Relaxed structures from a DFT study of interstitial C near the interface of SiO2 on 4H-SiC(1-100)

They can include metastable forms and reference structures, such as a clean host or a free molecule. Learned potentials proposed many of the starting structures, and made any amorphous part.

A periodic cell (C81H4O69Si112, charge -2), relaxed in r2SCAN:
266
Lattice="12.3112 0 0 0 10.0772 0 -0.1149 0.7693 25.09" pbc="T T T"
Si 7.634 5.164 0.189
Si 4.541 5.272 0.173
C 7.774 7.067 0.211
C 1.504 7.181 0.238
C 4.619 7.187 0.156
H 3.051 10.022 0.172
Si 1.491 5.291 0.319
Si 10.763 5.138 0.35
C 10.756 7.029 0.372
C 6.087 4.57 1.048
Si 6.11 2.685 1.135
Si 3.041 2.775 1.12
C 9.165 4.534 1.122
Si 3.071 7.756 1.137
Si 6.177 7.766 1.062
Si -0.001 2.645 1.157
Si 9.198 2.689 1.223
C 0.002 4.531 1.173
C 3.048 4.67 1.181
Si 9.228 7.752 1.204
Si 12.294 7.755 1.188
C 3.058 9.624 1.195
C 6.182 9.649 1.157
C 9.207 9.646 1.177
C 12.249 9.633 1.19
Si 1.515 0.187 2.044
Si 4.606 0.196 2.026
C 1.544 2.08 2.021
C 4.565 2.095 1.995
Si 7.679 0.182 2.092
Si 10.738 0.179 2.099
C 7.646 2.079 2.057
C 10.758 2.074 2.063
Si 6.123 5.208 2.88
Si 9.194 5.202 2.919
C -0.011 7.094 2.939
C 3.068 7.129 2.916
C 6.163 7.108 2.852
C 9.223 7.099 2.947
Si -0.015 5.192 2.953
Si 3.06 5.241 2.951
Si 1.53 2.696 3.813
Si 4.584 2.699 3.798
Si 7.663 2.695 3.825
Si 10.758 2.692 3.833
C 1.526 4.587 3.836
C 4.599 4.59 3.801
C 7.657 4.584 3.795
C 10.742 4.58 3.812
Si 1.528 7.737 3.83
Si 4.617 7.743 3.79
Si 7.678 7.725 3.819
Si 10.763 7.722 3.844
C 1.516 9.625 3.814
C 4.609 9.631 3.799
C 7.681 9.613 3.84
C 10.752 9.611 3.848
Si -0.013 0.173 4.727
Si 3.062 0.174 4.704
Si 6.137 0.176 4.713
Si 9.217 0.17 4.736
C -0.009 2.07 4.694
C 3.058 2.07 4.688
C 6.123 2.07 4.679
C 9.211 2.067 4.693
Si 1.519 5.213 5.623
Si 4.601 5.214 5.591
Si 7.671 5.212 5.593
Si 10.75 5.21 5.605
C 1.525 7.107 5.601
C 4.611 7.111 5.566
C 7.68 7.104 5.585
C 10.761 7.102 5.606
Si -0.013 2.689 6.481
Si 3.056 2.69 6.474
Si 6.131 2.688 6.463
Si 9.221 2.688 6.475
C -0.029 4.58 6.494
C 3.064 4.582 6.488
C 6.133 4.578 6.462
C 9.215 4.579 6.476
Si -0.016 7.727 6.511
Si 3.071 7.729 6.488
Si 6.144 7.732 6.481
Si 9.221 7.728 6.498
C -0.012 9.614 6.49
C 3.06 9.616 6.472
C 6.141 9.619 6.474
C 9.225 9.614 6.493
C 4.594 2.065 7.319
C 7.677 2.063 7.322
C 10.764 2.067 7.34
C 1.52 2.065 7.353
Si 1.524 10.249 7.388
Si 4.598 10.249 7.365
Si 7.684 10.248 7.375
Si 10.765 10.247 7.396
Si 6.135 5.206 8.249
C 6.152 7.1 8.239
Si -0.037 5.205 8.298
Si 3.065 5.206 8.291
Si 9.218 5.208 8.276
C -0.021 7.099 8.283
C 3.073 7.101 8.26
C 9.223 7.101 8.262
Si 4.592 2.688 9.099
Si 7.686 2.68 9.105
Si 10.765 2.687 9.134
C 1.503 4.567 9.148
C 7.671 4.575 9.104
C 4.604 9.606 9.118
C 7.692 9.611 9.135
Si 1.513 2.67 9.153
C 4.617 4.579 9.159
C 10.734 4.582 9.207
Si 1.53 7.729 9.162
Si 4.628 7.721 9.15
Si 7.686 7.729 9.156
Si 10.746 7.72 9.195
C 1.522 9.614 9.159
C 10.773 9.604 9.16
C 9.237 2.049 9.934
C 6.125 2.059 9.908
C -0.034 2.074 10.026
C 3.076 2.053 9.968
Si 3.074 10.237 10.04
Si 6.144 10.258 9.998
Si 9.235 10.251 10.043
Si -0.014 10.253 10.089
Si 1.499 5.203 10.93
Si 7.653 5.205 10.88
C 1.536 7.101 10.924
C 4.665 7.089 10.922
C 7.687 7.106 10.926
Si 4.656 5.188 10.985
C 10.728 7.096 10.995
Si 10.721 5.201 11.055
Si 6.186 2.623 11.687
Si 9.19 2.602 11.737
C 3.048 4.564 11.747
C 6.146 9.647 11.746
Si 3.016 2.661 11.767
C 9.112 4.49 11.807
Si -0.01 7.723 11.818
Si 3.119 7.691 11.784
Si 6.173 7.794 11.812
C 3.095 9.559 11.81
C 9.25 9.626 11.82
Si 0.011 2.673 11.868
C 6.212 4.527 11.858
C -0.029 4.592 11.925
Si 9.188 7.774 11.866
C -0.011 9.577 11.882
C 1.544 1.977 12.523
C 7.681 2.018 12.452
C 10.737 2.031 12.623
C 4.598 2.073 12.559
Si 7.682 10.346 12.627
Si 1.573 10.268 12.672
Si 4.625 10.268 12.657
Si 10.768 10.255 12.763
O 8.675 4.696 13.218
O 3.266 6.91 13.234
O -0.005 7.029 13.306
Si 3.03 5.301 13.434
O 6.35 7.5 13.438
O 8.953 7.461 13.49
H 10.644 2.451 13.632
Si 7.075 4.367 13.599
Si 0.12 5.421 13.627
Si 4.757 2.924 14.15
O 7.648 9.672 14.14
H 4.663 9.809 14.063
O 1.618 5.167 14.215
O 1.707 9.677 14.2
O 4.149 4.473 14.262
Si 7.644 8.052 14.303
O 6.338 3.124 14.431
O 10.811 9.838 14.369
C 0.663 2.75 14.523
O 11.384 5.172 14.848
O 6.859 5.396 14.874
O 1.202 2.195 15.367
O 4.053 2.16 15.388
Si 1.722 9.015 15.65
O 2.756 7.758 15.751
O 7.64 7.844 15.926
Si 11.161 9.456 15.9
O 0.2 8.555 15.997
Si 6.115 5.251 16.312
Si 11.266 4.74 16.391
O 5.088 6.511 16.411
O 10.93 3.161 16.547
O 9.938 8.72 16.64
O 11.47 0.668 16.825
Si 4.079 2.922 16.817
O 5.348 3.909 16.844
Si 3.983 7.592 16.799
O 2.226 10.097 16.772
O 2.822 3.901 17.069
O 10.03 5.517 17.073
O 4.605 9.102 17.059
O 0.354 4.983 17.217
Si 8.474 8.388 17.225
O 7.313 5.258 17.381
Si 11.611 2.076 17.53
Si 3.558 10.214 17.684
O 4.103 1.657 17.855
Si 1.452 3.983 17.888
O 0.809 2.497 17.951
Si 8.728 5.576 18.028
O 7.75 9.681 17.965
O 3.282 7.164 18.211
O 8.609 7.189 18.356
O 10.874 2.128 18.971
O 8.895 4.417 19.187
O 3.219 9.665 19.186
O 1.83 4.437 19.398
Si 3.34 8.082 19.539
Si 8.004 10.237 19.494
O 9.571 9.809 19.634
O 7.881 1.82 19.793
O 4.803 7.821 20.172
Si 8.547 3.284 20.326
O 2.076 7.671 20.445
O 11.69 8.202 20.353
Si 11.23 2.197 20.547
O 7.004 9.355 20.484
Si 10.659 9.409 20.751
Si 1.191 4.381 20.873
O 0.165 3.133 20.974
O 11.509 0.683 21.073
O 0.385 5.783 21.083
Si 0.615 7.389 21.061
Si 6.111 8.099 21.068
O 9.873 2.836 21.159
O 6.937 6.706 21.229
O 7.741 4.2 21.441
O 2.415 4.144 21.948
O 9.67 8.991 21.954
Si 7.788 5.668 22.156
O 9.238 6.433 22.344
O 5.513 8.345 22.548
O 0.627 7.926 22.573
Si 9.38 7.895 23.07
O 2.951 8.964 23.116
Si 2.741 4.509 23.49
Si 4.487 8.927 23.625
O 4.096 5.418 23.747
O 7.304 5.489 23.708
Si 1.421 8.798 23.653
O 0.791 10.315 23.69
O 4.971 10.497 23.741
O 7.657 0.893 23.857
O 10.507 0.864 23.891
O 1.46 5.427 23.905
O 8.008 8.243 23.91
H 10.706 5.494 24.028
O 10.662 8.12 24.043
Si 11.995 1.036 24.569
Si 6.183 1.113 24.558
Si 9.081 1.198 24.602
O 2.865 3.259 24.558
O 5.972 2.723 24.739
O -0.083 2.656 24.759
O 9.091 2.821 24.807

A periodic cell (C81H4O69Si112, charge -1, net moment 1 μB), relaxed in r2SCAN:
266
Lattice="12.3112 0 0 0 10.0772 0 -0.1149 0.7693 25.09" pbc="T T T"
Si 7.626 5.163 0.182
Si 4.531 5.274 0.172
C 7.764 7.068 0.204
C 1.492 7.178 0.237
C 4.608 7.189 0.152
H 3.037 10.026 0.173
Si 1.482 5.287 0.312
Si 10.752 5.139 0.35
C 10.746 7.031 0.373
C 6.078 4.573 1.048
Si 6.098 2.689 1.137
Si 3.03 2.779 1.121
C 9.155 4.537 1.125
Si 3.058 7.759 1.13
Si 6.165 7.769 1.054
Si 12.298 2.646 1.158
Si 9.187 2.693 1.225
C 12.303 4.532 1.173
C 3.038 4.673 1.182
Si 9.216 7.754 1.199
Si 12.284 7.756 1.186
C 3.045 9.627 1.196
C 9.194 9.65 1.178
C 12.236 9.634 1.192
C 6.169 9.652 1.158
Si 1.501 0.191 2.043
Si 4.594 0.2 2.023
C 1.531 2.083 2.029
C 4.554 2.099 2.002
Si 7.666 0.186 2.09
Si 10.725 0.182 2.097
C 7.634 2.083 2.065
C 10.745 2.077 2.07
Si 3.046 5.246 2.948
Si 6.111 5.214 2.875
Si 9.181 5.208 2.916
C 3.054 7.135 2.916
C 6.149 7.113 2.851
C 9.208 7.105 2.947
C 12.287 7.098 2.943
Si 12.284 5.197 2.95
Si 1.515 2.703 3.817
Si 4.571 2.707 3.8
Si 7.65 2.702 3.829
Si 10.742 2.699 3.836
C 1.513 4.592 3.84
C 4.586 4.597 3.803
C 7.644 4.59 3.798
C 10.728 4.587 3.814
Si 1.514 7.743 3.827
Si 4.603 7.749 3.785
Si 7.663 7.732 3.813
Si 10.748 7.728 3.839
C 1.5 9.631 3.82
C 4.595 9.637 3.802
C 7.667 9.62 3.844
C 10.736 9.617 3.851
Si 3.047 0.181 4.702
Si 6.122 0.183 4.71
Si 9.201 0.178 4.734
Si 12.28 0.18 4.725
C 3.044 2.077 4.699
C 6.111 2.077 4.69
C 9.197 2.075 4.711
C 12.283 2.078 4.708
Si 1.504 5.222 5.62
Si 4.586 5.222 5.586
Si 7.655 5.222 5.587
Si 10.735 5.22 5.6
C 1.509 7.117 5.607
C 4.594 7.12 5.57
C 7.663 7.114 5.586
C 10.743 7.111 5.609
Si 3.039 2.701 6.477
Si 6.117 2.7 6.466
Si 9.203 2.701 6.489
Si 12.275 2.702 6.489
C 3.05 4.592 6.495
C 6.117 4.588 6.463
C 9.2 4.59 6.479
C 12.267 4.592 6.497
Si 3.055 7.738 6.488
Si 6.129 7.741 6.476
Si 9.202 7.738 6.492
Si 12.278 7.738 6.508
C 3.043 9.626 6.478
C 6.126 9.628 6.479
C 9.207 9.626 6.5
C 12.277 9.626 6.496
C 4.582 2.074 7.333
C 1.496 2.076 7.36
C 7.659 2.075 7.351
C 10.741 2.083 7.384
Si 1.503 10.259 7.382
Si 4.584 10.257 7.361
Si 7.665 10.259 7.375
Si 10.745 10.261 7.397
Si 6.116 5.218 8.238
C 6.138 7.112 8.242
Si 3.048 5.218 8.291
Si 9.203 5.223 8.266
Si 12.26 5.218 8.289
C 3.057 7.113 8.271
C 9.203 7.115 8.264
C 12.269 7.113 8.288
Si 1.483 2.692 9.144
Si 4.58 2.7 9.098
Si 7.655 2.702 9.125
C 7.65 4.589 9.097
Si 4.616 7.729 9.148
C 4.59 9.613 9.122
C 7.673 9.628 9.145
Si 10.741 2.706 9.176
C 1.486 4.583 9.154
C 4.604 4.589 9.168
C 10.721 4.598 9.207
Si 1.509 7.739 9.164
Si 7.669 7.743 9.155
Si 10.723 7.741 9.186
C 1.497 9.626 9.156
C 10.747 9.628 9.169
C 3.046 2.05 9.942
C 6.105 2.065 9.959
C 9.188 2.074 10.016
Si 3.055 10.233 10.019
Si 6.121 10.259 10.002
Si 9.211 10.267 10.048
C -0.04 2.087 10.077
Si -0.034 10.265 10.084
Si 7.644 5.229 10.849
Si 1.486 5.224 10.931
C 1.514 7.12 10.939
C 4.662 7.111 10.929
C 7.676 7.128 10.937
Si 4.639 5.216 10.987
Si 10.718 5.246 11.024
C 10.704 7.138 10.987
Si 3.009 2.702 11.673
Si 6.057 2.672 11.717
Si 9.208 2.677 11.794
C 3.037 4.593 11.755
C 9.118 4.555 11.774
Si 3.109 7.7 11.784
Si -0.04 7.751 11.814
Si 6.168 7.798 11.836
C 3.074 9.57 11.791
C 6.13 9.669 11.768
C 9.215 9.686 11.836
Si -0.019 2.727 11.895
C 6.206 4.548 11.858
C -0.049 4.632 11.928
Si 9.174 7.811 11.873
C -0.035 9.606 11.874
C 1.554 2.018 12.616
C 4.526 2.093 12.602
C 7.601 2.11 12.624
C 10.73 2.075 12.7
Si 1.556 10.224 12.668
Si 4.58 10.29 12.667
Si 7.643 10.324 12.67
Si 10.762 10.284 12.791
O 8.694 4.941 13.147
O 3.305 6.933 13.234
O 12.216 7.083 13.31
Si 7.152 4.439 13.525
Si 3.019 5.334 13.466
O 6.387 7.487 13.466
O 8.976 7.558 13.508
Si 0.087 5.485 13.621
H 10.71 2.473 13.724
O 7.316 2.827 13.881
C 1.972 2.44 14.027
H 4.615 9.811 14.065
Si 3.799 2.784 14.171
O 1.581 5.282 14.188
O 1.702 9.627 14.173
O 7.611 9.718 14.189
O 4.063 4.445 14.346
Si 7.66 8.089 14.336
O 10.828 9.815 14.365
O 11.388 5.093 14.818
O 1.107 2.603 14.931
O 6.657 5.101 14.878
O 4.424 2.139 15.51
Si 1.776 8.991 15.645
O 2.813 7.733 15.753
O 7.664 7.82 15.934
Si 11.207 9.42 15.895
O 0.254 8.526 15.988
Si 11.38 4.682 16.38
Si 6.153 5.17 16.409
O 10.993 3.121 16.527
O 5.127 6.427 16.478
O 9.97 8.683 16.607
O 2.327 10.119 16.692
O 11.521 0.622 16.808
Si 4.013 7.523 16.834
Si 4.28 2.848 16.948
O 2.998 3.819 17.098
O 5.534 3.839 17.092
O 0.504 4.919 17.129
O 10.209 5.505 17.134
O 4.649 9.022 17.103
O 7.508 5.283 17.233
Si 8.522 8.36 17.239
Si 11.71 2.038 17.483
Si 3.606 10.157 17.697
O 0.933 2.414 17.826
Si 1.571 3.901 17.823
O 4.217 1.562 17.946
Si 8.86 5.557 18.018
O 7.787 9.649 17.961
O 3.278 7.092 18.222
O 8.693 7.163 18.359
O 11.006 2.107 18.941
O 8.927 4.387 19.166
O 3.165 9.596 19.16
O 1.858 4.354 19.36
Si 3.338 8.025 19.544
Si 8.033 10.216 19.493
O 9.602 9.794 19.623
O 7.911 1.799 19.782
O 4.819 7.809 20.151
Si 8.587 3.261 20.315
O 11.703 8.162 20.347
Si 11.291 2.16 20.528
O 2.096 7.616 20.472
O 7.026 9.332 20.475
Si 10.684 9.381 20.745
Si 1.229 4.341 20.842
O 0.22 3.084 20.987
O 0.405 5.735 21.047
O 11.546 0.645 21.065
O 9.923 2.802 21.117
Si 0.621 7.343 21.062
Si 6.118 8.084 21.064
O 6.939 6.687 21.233
O 7.791 4.185 21.432
O 2.445 4.144 21.936
O 9.684 8.98 21.945
Si 7.804 5.653 22.153
O 9.245 6.429 22.347
O 5.503 8.345 22.534
O 0.622 7.889 22.573
Si 9.382 7.894 23.067
O 2.937 8.959 23.113
Si 2.743 4.505 23.483
Si 1.406 8.784 23.644
Si 4.475 8.925 23.613
O 4.094 5.417 23.75
O 7.311 5.474 23.704
O 0.77 10.299 23.685
O 4.96 10.494 23.739
O 7.644 0.896 23.858
O 10.493 0.865 23.89
O 1.457 5.417 23.902
O 8.005 8.244 23.903
H 10.696 5.492 24.03
O 10.658 8.124 24.046
Si 11.983 1.032 24.564
Si 6.169 1.114 24.555
Si 9.069 1.201 24.601
O 2.86 3.258 24.562
O 5.958 2.725 24.744
O -0.092 2.651 24.765
O 9.079 2.823 24.812

A periodic cell (C81H4O69Si112, charge -1, net moment 1 μB), relaxed in r2SCAN:
266
Lattice="12.3112 0 0 0 10.0772 0 -0.1149 0.7693 25.09" pbc="T T T"
Si 7.623 5.179 0.18
Si 4.526 5.295 0.178
C 7.759 7.085 0.197
C 1.485 7.19 0.24
C 4.596 7.207 0.165
H 3.025 10.042 0.174
Si 1.477 5.299 0.307
Si 10.745 5.156 0.351
C 10.74 7.048 0.376
C 6.072 4.593 1.046
Si 6.089 2.708 1.133
Si 3.024 2.796 1.121
C 9.148 4.555 1.125
Si 3.047 7.776 1.137
Si 6.158 7.789 1.054
Si 9.178 2.71 1.222
Si 12.29 2.66 1.153
C 12.297 4.547 1.168
C 3.03 4.689 1.182
Si 9.208 7.773 1.198
Si 12.277 7.771 1.189
C 3.035 9.645 1.198
C 12.228 9.649 1.192
C 6.159 9.672 1.158
C 9.185 9.668 1.178
Si 1.492 0.209 2.045
Si 4.584 0.219 2.025
C 1.522 2.102 2.026
C 4.546 2.118 2.001
Si 7.656 0.206 2.09
Si 10.717 0.2 2.097
C 7.625 2.102 2.059
C 10.737 2.095 2.065
Si 6.102 5.235 2.873
Si 9.171 5.229 2.914
Si 12.275 5.216 2.947
Si 3.035 5.266 2.948
C 6.139 7.135 2.85
C 9.198 7.125 2.946
C 12.278 7.117 2.945
C 3.043 7.155 2.92
Si 1.504 2.723 3.815
Si 4.56 2.728 3.798
Si 7.638 2.723 3.822
Si 10.732 2.72 3.831
C 1.502 4.613 3.837
C 4.576 4.619 3.8
C 7.633 4.612 3.793
C 10.718 4.608 3.809
Si 10.738 7.749 3.84
Si 1.503 7.764 3.832
Si 4.591 7.771 3.787
Si 7.653 7.754 3.812
C 7.656 9.642 3.844
C 1.49 9.652 3.822
C 4.583 9.659 3.804
C 10.726 9.639 3.852
Si 3.035 0.203 4.707
Si 6.111 0.206 4.713
Si 9.191 0.2 4.736
Si 12.27 0.202 4.729
C 3.033 2.099 4.696
C 6.1 2.1 4.686
C 9.184 2.098 4.701
C 12.271 2.1 4.704
Si 1.491 5.245 5.618
Si 4.572 5.247 5.584
Si 7.641 5.247 5.58
Si 10.721 5.244 5.595
C 1.497 7.14 5.609
C 4.581 7.144 5.572
C 7.65 7.139 5.584
C 10.732 7.135 5.609
Si 3.026 2.725 6.474
Si 6.104 2.724 6.461
Si 9.185 2.725 6.477
Si 12.261 2.725 6.484
C 3.037 4.617 6.49
C 6.105 4.613 6.457
C 9.183 4.615 6.468
C 12.252 4.616 6.491
Si 3.041 7.764 6.494
Si 6.116 7.768 6.477
Si 9.189 7.765 6.49
Si 12.266 7.764 6.512
C 3.029 9.652 6.484
C 6.112 9.654 6.483
C 9.196 9.652 6.502
C 12.267 9.651 6.502
C 4.569 2.101 7.326
C 7.644 2.101 7.345
C 1.483 2.101 7.355
C 10.72 2.108 7.363
Si 1.491 10.284 7.397
Si 4.567 10.284 7.371
Si 7.653 10.284 7.378
Si 10.735 10.287 7.404
Si 6.101 5.249 8.231
C 6.122 7.143 8.241
Si 3.034 5.246 8.286
Si 12.241 5.249 8.282
Si 9.183 5.252 8.253
C 3.04 7.142 8.277
C 9.187 7.144 8.259
C 12.258 7.143 8.293
Si 1.468 2.717 9.136
Si 4.561 2.729 9.09
Si 7.64 2.728 9.119
Si 10.715 2.734 9.148
C 1.468 4.612 9.141
C 7.634 4.617 9.09
C 4.565 9.648 9.136
C 7.661 9.655 9.149
C 4.594 4.62 9.155
C 10.694 4.628 9.186
Si 1.496 7.77 9.182
Si 4.599 7.766 9.153
Si 7.655 7.771 9.153
Si 10.708 7.776 9.182
C 1.484 9.656 9.178
C 10.743 9.66 9.182
C 3.034 2.089 9.941
C 6.087 2.09 9.949
C 9.173 2.101 10.006
C 12.234 2.118 10.031
Si 6.104 10.283 10.003
Si -0.033 10.297 10.126
Si 3.025 10.269 10.067
Si 9.204 10.294 10.055
Si 7.625 5.253 10.844
Si 1.463 5.255 10.916
C 4.654 7.144 10.927
C 7.662 7.152 10.934
Si 4.635 5.256 10.968
Si 10.683 5.285 10.996
C 1.498 7.145 10.961
C 10.679 7.174 10.973
Si 6.048 2.689 11.701
Si 3 2.764 11.67
C 3.043 4.638 11.703
Si 9.196 2.697 11.785
Si 12.243 2.759 11.825
C 6.187 4.564 11.849
C 9.095 4.579 11.774
Si 3.104 7.713 11.817
Si 6.157 7.821 11.833
Si 12.241 7.765 11.831
C 3.052 9.587 11.832
C 6.12 9.691 11.771
C 9.211 9.712 11.848
C 12.209 4.66 11.869
Si 9.159 7.839 11.868
C -0.034 9.625 11.931
C 1.5 2.216 12.487
C 4.512 2.106 12.597
C 7.592 2.123 12.603
C 10.716 2.092 12.697
Si 4.562 10.294 12.664
Si 7.635 10.341 12.668
Si 10.768 10.298 12.826
Si 1.546 10.048 12.919
O 8.665 4.973 13.151
O 3.343 6.885 13.24
O 12.116 7.043 13.302
Si 2.985 5.306 13.42
Si 7.127 4.444 13.513
O 6.378 7.497 13.464
O 8.965 7.58 13.505
Si 0.036 5.455 13.572
H 10.702 2.527 13.706
C 1.607 1.567 13.76
O 7.324 2.836 13.859
O 1.534 5.196 14.115
O 1.755 8.864 14.06
H 4.614 9.857 14.079
Si 3.994 2.718 14.242
O 7.597 9.737 14.191
O 3.952 4.364 14.313
Si 7.648 8.108 14.331
O 10.847 9.8 14.403
O 2.558 2.028 14.66
O 11.406 5.032 14.825
O 6.514 5.013 14.865
O 4.899 2.283 15.49
Si 1.782 8.614 15.634
O 2.788 7.355 15.931
O 7.649 7.818 15.925
Si 11.232 9.344 15.917
O 0.218 8.362 16.042
Si 11.511 4.624 16.384
O 11.156 3.044 16.473
Si 6.284 5.043 16.462
O 2.369 9.88 16.506
O 9.96 8.664 16.627
O 5.248 6.273 16.656
O 11.606 0.531 16.842
Si 4.058 7.299 16.948
Si 4.498 2.772 16.975
O 0.689 4.815 17.041
O 7.787 5.143 16.983
O 3.181 3.717 17.114
O 4.658 8.828 17.073
Si 8.511 8.318 17.237
O 5.723 3.77 17.324
O 10.425 5.437 17.263
Si 11.835 1.963 17.465
Si 3.605 9.998 17.556
O 1.09 2.31 17.694
O 4.269 1.384 17.786
Si 1.726 3.802 17.792
Si 8.977 5.489 17.981
O 7.784 9.586 18.005
O 8.693 7.077 18.312
O 3.381 6.929 18.381
O 11.164 2.127 18.926
O 3.098 9.52 19.029
O 8.925 4.349 19.151
O 1.909 4.241 19.345
Si 8.067 10.193 19.516
Si 3.362 8.015 19.578
O 9.647 9.8 19.613
O 7.934 1.778 19.788
O 4.843 7.942 20.204
Si 8.61 3.241 20.315
O 11.733 8.151 20.342
Si 11.354 2.154 20.528
O 2.133 7.654 20.536
O 7.095 9.33 20.543
Si 10.722 9.376 20.74
Si 1.281 4.32 20.829
O 0.264 3.078 21.03
O 0.467 5.727 20.988
O 9.966 2.782 21.079
Si 0.648 7.338 21.07
Si 6.151 8.106 21.119
O 11.593 10.713 21.058
O 6.929 6.678 21.244
O 7.832 4.179 21.435
O 2.49 4.159 21.932
O 9.718 8.984 21.937
Si 7.818 5.652 22.154
O 9.253 6.444 22.337
O 0.615 7.869 22.587
O 5.536 8.342 22.593
Si 9.396 7.906 23.064
O 2.934 8.962 23.115
Si 2.755 4.521 23.485
Si 1.399 8.785 23.646
Si 4.47 8.937 23.629
O 7.326 5.475 23.704
O 0.756 10.298 23.68
O 4.946 10.511 23.739
O 4.099 5.439 23.754
O 7.633 0.911 23.858
O 10.484 0.879 23.888
O 1.461 5.427 23.895
O 8.019 8.258 23.897
H 10.684 5.511 24.03
O 10.666 8.137 24.049
Si 11.976 1.04 24.562
Si 6.157 1.132 24.555
Si 9.059 1.217 24.601
O 2.863 3.274 24.561
O 5.948 2.743 24.741
O -0.097 2.661 24.761
O 9.071 2.84 24.808
